Relaxed structures from a DFT study of the etch step (*Si)3SiF + H2O(g) + H2O(g) → (*Si)3Si(OH) + HF(g) + H2O(g) (H2O replacing F, with a second H2O as the proton's relay) on Si(111), with one F on each top Si atom

They can include metastable forms and reference structures, such as a clean host or a free molecule. Learned potentials proposed many of the starting structures, and made any amorphous part.

A slab (F9H13O2Si54), relaxed in r2SCAN+rVV10 with the first 27 atoms held:
78
Lattice="11.531 0 0 -5.7655 9.9861 0 0 0 25" pbc="T T F"
H 1.922 1.11 6
H 5.765 1.11 6
H 9.609 1.11 6
H 0 4.438 6
H 3.844 4.438 6
H 7.687 4.438 6
H -1.922 7.767 6
H 1.922 7.767 6
H 5.766 7.767 6
Si 1.922 1.11 7.495
Si 5.765 1.11 7.495
Si 9.609 1.11 7.495
Si 0 4.438 7.495
Si 3.844 4.438 7.495
Si 7.687 4.438 7.495
Si -1.922 7.767 7.495
Si 1.922 7.767 7.495
Si 5.766 7.767 7.495
Si 0 0 8.28
Si 3.844 0 8.28
Si 7.687 0 8.28
Si -1.922 3.329 8.28
Si 1.922 3.329 8.28
Si 5.766 3.329 8.28
Si -3.844 6.657 8.28
Si 0 6.657 8.28
Si 3.844 6.657 8.28
Si 3.843 0.012 10.631
Si 7.691 0.006 10.628
Si 1.932 3.32 10.63
Si 5.765 3.327 10.646
Si 9.599 3.318 10.633
Si -0.002 6.657 10.603
Si 3.853 6.657 10.628
Si 7.678 6.652 10.631
Si 5.765 9.985 10.627
Si 0.002 2.219 11.406
Si -1.916 5.547 11.379
Si 1.918 5.55 11.366
Si -3.841 8.875 11.403
Si 0.001 8.87 11.373
Si 3.844 8.876 11.415
Si 3.85 2.222 11.469
Si 7.681 2.214 11.46
Si 5.763 5.544 11.455
Si -1.896 5.56 13.718
Si 1.928 5.556 13.696
Si 0.006 8.888 13.704
Si -0.001 2.222 13.76
Si 7.674 2.219 13.84
Si 5.767 5.54 13.831
Si -3.836 8.87 13.754
Si 3.842 8.876 13.772
Si 3.858 2.233 13.855
Si 1.915 1.099 14.514
Si 9.618 1.108 14.535
Si 0.022 4.451 14.486
Si 7.74 4.465 14.523
Si -1.897 7.773 14.488
Si 1.906 7.761 14.487
Si 5.771 7.776 14.532
Si 5.765 1.068 14.598
Si 3.808 4.474 14.575
F 5.724 0.639 16.149
F 1.866 1.054 16.134
F 9.658 1.101 16.142
F 0.043 4.458 16.094
F 7.953 4.582 16.124
F 3.458 4.678 16.137
F 1.88 7.736 16.091
F -1.891 7.772 16.094
F 5.786 7.81 16.139
O 5.695 3.257 16.315
H 5.018 2.9 16.939
H 6.406 3.601 16.866
H 3.3 1.56 17.691
H 3.034 3.056 17.841
O 3.727 2.392 17.919

A slab (F9H13O2Si54), relaxed in r2SCAN+rVV10 with the first 27 atoms held:
78
Lattice="11.531 0 0 -5.7655 9.9861 0 0 0 25" pbc="T T F"
H 1.922 1.11 6
H 5.765 1.11 6
H 9.609 1.11 6
H 0 4.438 6
H 3.844 4.438 6
H 7.687 4.438 6
H -1.922 7.767 6
H 1.922 7.767 6
H 5.766 7.767 6
Si 1.922 1.11 7.495
Si 5.765 1.11 7.495
Si 9.609 1.11 7.495
Si 0 4.438 7.495
Si 3.844 4.438 7.495
Si 7.687 4.438 7.495
Si -1.922 7.767 7.495
Si 1.922 7.767 7.495
Si 5.766 7.767 7.495
Si 0 0 8.28
Si 3.844 0 8.28
Si 7.687 0 8.28
Si -1.922 3.329 8.28
Si 1.922 3.329 8.28
Si 5.766 3.329 8.28
Si -3.844 6.657 8.28
Si 0 6.657 8.28
Si 3.844 6.657 8.28
Si 3.847 0.018 10.631
Si 1.924 3.326 10.622
Si 5.774 3.334 10.621
Si 9.605 3.327 10.626
Si 3.85 6.649 10.632
Si 0.002 6.657 10.629
Si 7.68 6.657 10.631
Si 1.927 9.98 10.63
Si 5.761 9.978 10.631
Si -0.002 2.216 11.4
Si 3.854 2.245 11.417
Si 7.687 2.213 11.414
Si -1.924 5.548 11.403
Si 1.925 5.539 11.408
Si 5.767 5.538 11.436
Si -3.835 8.881 11.406
Si -0.001 8.879 11.407
Si 3.843 8.864 11.433
Si -0.01 2.2 13.753
Si 7.682 2.207 13.771
Si 3.853 2.349 13.763
Si -1.949 5.548 13.757
Si 1.91 5.521 13.758
Si 5.723 5.502 13.794
Si 3.844 8.839 13.798
Si -3.846 8.874 13.759
Si -0.009 8.896 13.76
Si 1.966 1.129 14.432
Si 5.722 1.137 14.497
Si 9.602 1.084 14.522
Si -0.028 4.432 14.477
Si 7.67 4.431 14.515
Si 1.887 7.743 14.509
Si 5.788 7.734 14.531
Si -1.919 7.769 14.51
Si 3.77 4.563 14.833
F 3.976 5.796 15.961
F 5.696 1.136 16.11
F 9.623 1.113 16.13
F 2.016 1.228 16.074
F -0.02 4.431 16.11
F 7.697 4.424 16.125
F 1.827 7.71 16.132
F -1.901 7.757 16.12
F 5.874 7.824 16.133
H 2.862 2.774 16.361
O 3.231 3.676 16.36
H 2.742 4.305 17.059
H 1.101 5.213 17.63
H 2.337 6.125 17.559
O 2.037 5.257 17.867

A slab (F9H13O2Si54), relaxed in r2SCAN+rVV10 with the first 27 atoms held:
78
Lattice="11.531 0 0 -5.7655 9.9861 0 0 0 25" pbc="T T F"
H 1.922 1.11 6
H 5.765 1.11 6
H 9.609 1.11 6
H 0 4.438 6
H 3.844 4.438 6
H 7.687 4.438 6
H -1.922 7.767 6
H 1.922 7.767 6
H 5.766 7.767 6
Si 1.922 1.11 7.495
Si 5.765 1.11 7.495
Si 9.609 1.11 7.495
Si 0 4.438 7.495
Si 3.844 4.438 7.495
Si 7.687 4.438 7.495
Si -1.922 7.767 7.495
Si 1.922 7.767 7.495
Si 5.766 7.767 7.495
Si 0 0 8.28
Si 3.844 0 8.28
Si 7.687 0 8.28
Si -1.922 3.329 8.28
Si 1.922 3.329 8.28
Si 5.766 3.329 8.28
Si -3.844 6.657 8.28
Si 0 6.657 8.28
Si 3.844 6.657 8.28
Si 0 0.001 10.627
Si 3.843 0.015 10.636
Si 7.688 0.004 10.63
Si 1.921 3.331 10.624
Si 5.765 3.332 10.64
Si 9.608 3.322 10.628
Si 0.004 6.658 10.611
Si 3.845 6.652 10.627
Si 7.676 6.652 10.633
Si 0.003 2.218 11.414
Si 3.839 2.238 11.443
Si 7.686 2.22 11.435
Si -1.915 5.55 11.377
Si 1.92 5.549 11.395
Si -3.841 8.876 11.406
Si -0.001 8.872 11.394
Si 3.845 8.873 11.406
Si 5.756 5.544 11.455
Si -1.878 5.534 13.714
Si 2.016 5.487 13.727
Si 0.022 8.83 13.74
Si 0.006 2.219 13.771
Si 3.849 2.233 13.812
Si 7.683 2.215 13.803
Si 5.768 5.531 13.831
Si -3.83 8.87 13.76
Si 3.839 8.869 13.759
Si 5.761 1.05 14.497
Si 1.928 1.1 14.522
Si 9.617 1.1 14.525
Si 0.055 4.454 14.488
Si 7.747 4.455 14.518
Si -1.91 7.741 14.495
Si 1.939 7.701 14.492
Si 5.771 7.773 14.507
Si 3.904 4.407 14.752
F 5.716 0.944 16.119
F 1.93 1.09 16.133
F 9.628 1.084 16.133
F 0.022 4.476 16.095
F 7.944 4.546 16.124
F -1.931 7.72 16.105
F 1.932 7.723 16.1
F 5.761 7.808 16.132
O 5.341 3.605 16.153
F 3.263 4.865 16.177
H 5.102 2.797 16.628
H 5.519 4.314 16.852
H 5.447 6.319 17.647
H 6.821 5.65 17.745
O 5.878 5.48 17.85

A slab (F9H13O2Si54), relaxed in r2SCAN+rVV10 with the first 27 atoms held:
78
Lattice="11.531 0 0 -5.7655 9.9861 0 0 0 25" pbc="T T F"
H 1.922 1.11 6
H 5.765 1.11 6
H 9.609 1.11 6
H 0 4.438 6
H 3.844 4.438 6
H 7.687 4.438 6
H -1.922 7.767 6
H 1.922 7.767 6
H 5.766 7.767 6
Si 1.922 1.11 7.495
Si 5.765 1.11 7.495
Si 9.609 1.11 7.495
Si 0 4.438 7.495
Si 3.844 4.438 7.495
Si 7.687 4.438 7.495
Si -1.922 7.767 7.495
Si 1.922 7.767 7.495
Si 5.766 7.767 7.495
Si 0 0 8.28
Si 3.844 0 8.28
Si 7.687 0 8.28
Si -1.922 3.329 8.28
Si 1.922 3.329 8.28
Si 5.766 3.329 8.28
Si -3.844 6.657 8.28
Si 0 6.657 8.28
Si 3.844 6.657 8.28
Si -0.002 0.013 10.632
Si 3.846 0.012 10.632
Si 7.688 0.001 10.627
Si -1.916 3.321 10.629
Si 1.922 3.328 10.646
Si 5.761 3.321 10.629
Si -3.843 6.657 10.603
Si 0.012 6.652 10.63
Si 3.833 6.653 10.63
Si 7.689 2.219 11.414
Si -1.925 5.549 11.371
Si 5.771 5.549 11.371
Si -3.843 8.871 11.375
Si 0 8.875 11.404
Si 3.846 8.875 11.405
Si 0.002 2.226 11.462
Si 3.844 2.225 11.461
Si 1.923 5.541 11.462
Si -1.919 5.539 13.703
Si 5.767 5.539 13.703
Si -3.843 8.85 13.712
Si 0.008 2.229 13.842
Si 3.837 2.227 13.842
Si 7.688 2.22 13.771
Si 1.924 5.53 13.843
Si -0.005 8.875 13.757
Si 3.85 8.875 13.758
Si 1.922 1.049 14.526
Si 5.773 1.101 14.535
Si 9.605 1.102 14.535
Si 7.69 4.453 14.488
Si -1.926 7.745 14.486
Si 5.772 7.745 14.487
Si 1.923 7.777 14.514
Si -0.036 4.462 14.586
Si 3.886 4.46 14.582
F 1.92 0.779 16.123
F 5.802 1.07 16.141
F 9.577 1.071 16.142
F 7.69 4.485 16.093
F -0.356 4.712 16.145
F 4.207 4.701 16.143
F -1.928 7.734 16.094
F 5.774 7.732 16.094
F 1.921 7.83 16.132
O 1.919 3.385 16.327
H 1.896 2.602 16.887
H 1.922 4.155 16.945
H 1.211 6.136 17.773
H 2.736 6.068 17.795
O 1.946 5.535 17.928

A slab (F8H10OSi54), relaxed in r2SCAN+rVV10 with the first 27 atoms held:
73
Lattice="11.531 0 0 -5.7655 9.9861 0 0 0 25" pbc="T T F"
H 1.922 1.11 6
H 5.765 1.11 6
H 9.609 1.11 6
H 0 4.438 6
H 3.844 4.438 6
H 7.687 4.438 6
H -1.922 7.767 6
H 1.922 7.767 6
H 5.766 7.767 6
Si 1.922 1.11 7.495
Si 5.765 1.11 7.495
Si 9.609 1.11 7.495
Si 0 4.438 7.495
Si 3.844 4.438 7.495
Si 7.687 4.438 7.495
Si -1.922 7.767 7.495
Si 1.922 7.767 7.495
Si 5.766 7.767 7.495
Si 0 0 8.28
Si 3.844 0 8.28
Si 7.687 0 8.28
Si -1.922 3.329 8.28
Si 1.922 3.329 8.28
Si 5.766 3.329 8.28
Si -3.844 6.657 8.28
Si 0 6.657 8.28
Si 3.844 6.657 8.28
Si 0.001 0 10.629
Si 3.844 0.001 10.63
Si 7.687 -0.001 10.629
Si -1.92 3.328 10.629
Si 1.924 3.329 10.629
Si 5.764 3.323 10.625
Si -3.842 6.658 10.627
Si 0.002 6.656 10.631
Si 3.839 6.658 10.626
Si 0.003 2.219 11.414
Si 3.843 2.218 11.421
Si 7.689 2.219 11.413
Si -1.921 5.547 11.417
Si 1.923 5.545 11.421
Si 5.764 5.545 11.392
Si -3.843 8.875 11.417
Si 0.001 8.875 11.416
Si 3.845 8.876 11.413
Si 5.762 5.545 13.735
Si 0.006 2.221 13.77
Si 3.848 2.238 13.777
Si 7.689 2.219 13.768
Si -1.916 5.547 13.775
Si 1.941 5.541 13.777
Si -3.84 8.881 13.774
Si 0.004 8.878 13.772
Si 3.846 8.877 13.769
Si 1.931 1.116 14.529
Si 5.765 1.113 14.525
Si 9.615 1.112 14.525
Si 0.011 4.44 14.529
Si 7.68 4.444 14.508
Si -1.918 7.767 14.528
Si 1.926 7.762 14.526
Si 5.769 7.756 14.509
Si 3.865 4.449 14.578
F 1.922 1.106 16.132
F 5.774 1.118 16.13
F 9.613 1.11 16.129
F -0.001 4.435 16.133
F 7.618 4.457 16.117
F 5.752 7.696 16.117
F -1.92 7.766 16.132
F 1.934 7.768 16.131
O 3.824 4.428 16.22
H 4.531 4.816 16.742

A slab (F8H10OSi54), relaxed in r2SCAN+rVV10 with the first 27 atoms held:
73
Lattice="11.531 0 0 -5.7655 9.9861 0 0 0 25" pbc="T T F"
H 1.922 1.11 6
H 5.766 1.11 6
H 9.609 1.11 6
H 0 4.438 6
H 3.844 4.438 6
H 7.687 4.438 6
H -1.922 7.767 6
H 1.922 7.767 6
H 5.766 7.767 6
Si 1.922 1.11 7.495
Si 5.766 1.11 7.495
Si 9.609 1.11 7.495
Si 0 4.438 7.495
Si 3.844 4.438 7.495
Si 7.687 4.438 7.495
Si -1.922 7.767 7.495
Si 1.922 7.767 7.495
Si 5.766 7.767 7.495
Si 0 0 8.28
Si 3.844 0 8.28
Si 7.687 0 8.28
Si -1.922 3.329 8.28
Si 1.922 3.329 8.28
Si 5.766 3.329 8.28
Si -3.844 6.658 8.28
Si 0 6.658 8.28
Si 3.844 6.658 8.28
Si 3.844 0 10.628
Si 7.688 0 10.629
Si -1.923 3.33 10.628
Si 1.922 3.329 10.625
Si 5.767 3.331 10.628
Si -3.844 6.657 10.632
Si 0 6.657 10.628
Si 3.847 6.657 10.628
Si -5.765 9.984 10.628
Si 0 2.219 11.406
Si 3.845 2.22 11.407
Si 7.687 2.219 11.416
Si -1.92 5.548 11.419
Si 1.924 5.547 11.406
Si 5.766 5.548 11.422
Si -3.842 8.878 11.418
Si 0.001 8.876 11.413
Si 3.844 8.875 11.416
Si -0.002 2.218 13.759
Si 3.846 2.234 13.757
Si 7.685 2.219 13.772
Si -1.921 5.546 13.777
Si 1.937 5.542 13.756
Si 5.759 5.544 13.78
Si -3.845 8.877 13.777
Si 0.002 8.877 13.768
Si 3.843 8.874 13.773
Si 1.929 1.119 14.511
Si 5.757 1.112 14.521
Si 9.609 1.109 14.524
Si 0.013 4.439 14.511
Si 7.686 4.438 14.533
Si -1.919 7.768 14.528
Si 1.92 7.757 14.521
Si 5.765 7.765 14.533
Si 3.849 4.44 14.574
F 5.745 1.112 16.126
F 9.619 1.114 16.128
F 1.942 1.169 16.119
F 0.065 4.424 16.119
F 7.701 4.433 16.136
F 1.914 7.744 16.126
F -1.914 7.77 16.132
F 5.77 7.779 16.136
O 3.959 4.505 16.211
H 3.28 4.111 16.767

A slab (F8H10OSi54), relaxed in r2SCAN+rVV10 with the first 27 atoms held:
73
Lattice="11.531 0 0 -5.7655 9.9861 0 0 0 25" pbc="T T F"
H 1.922 1.11 6
H 5.765 1.11 6
H 9.609 1.11 6
H 0 4.438 6
H 3.844 4.438 6
H 7.687 4.438 6
H -1.922 7.767 6
H 1.922 7.767 6
H 5.766 7.767 6
Si 1.922 1.11 7.495
Si 5.765 1.11 7.495
Si 9.609 1.11 7.495
Si 0 4.438 7.495
Si 3.844 4.438 7.495
Si 7.687 4.438 7.495
Si -1.922 7.767 7.495
Si 1.922 7.767 7.495
Si 5.766 7.767 7.495
Si 0 0 8.28
Si 3.844 0 8.28
Si 7.687 0 8.28
Si -1.922 3.329 8.28
Si 1.922 3.329 8.28
Si 5.766 3.329 8.28
Si -3.844 6.657 8.28
Si 0 6.657 8.28
Si 3.844 6.657 8.28
Si 0.002 0.001 10.629
Si 3.845 0.002 10.632
Si 7.687 0.001 10.629
Si -1.921 3.327 10.629
Si 1.924 3.323 10.626
Si 5.765 3.328 10.63
Si -0.002 6.658 10.625
Si 3.848 6.658 10.624
Si 7.686 6.656 10.628
Si 0.002 2.22 11.418
Si 3.845 2.219 11.426
Si 7.687 2.219 11.417
Si -1.921 5.547 11.411
Si 1.924 5.546 11.392
Si 5.766 5.546 11.416
Si -3.842 8.875 11.415
Si 0.002 8.875 11.417
Si 3.844 8.877 11.408
Si 1.932 5.537 13.734
Si 0.003 2.221 13.777
Si 3.843 2.227 13.785
Si 7.685 2.221 13.773
Si -1.921 5.545 13.765
Si 5.75 5.539 13.77
Si -3.843 8.875 13.771
Si 0.003 8.874 13.776
Si 3.844 8.878 13.762
Si 1.924 1.106 14.534
Si 5.766 1.108 14.533
Si 9.609 1.11 14.525
Si 0.011 4.446 14.517
Si 7.683 4.443 14.522
Si 1.929 7.747 14.507
Si -1.92 7.762 14.526
Si 5.764 7.761 14.514
Si 3.831 4.435 14.571
F 1.915 1.088 16.137
F 5.781 1.088 16.135
F 9.607 1.097 16.129
F 0.035 4.472 16.122
F 7.693 4.452 16.127
F 1.968 7.687 16.115
F 5.736 7.743 16.123
F -1.921 7.757 16.13
O 3.797 4.33 16.211
H 3.695 5.123 16.745
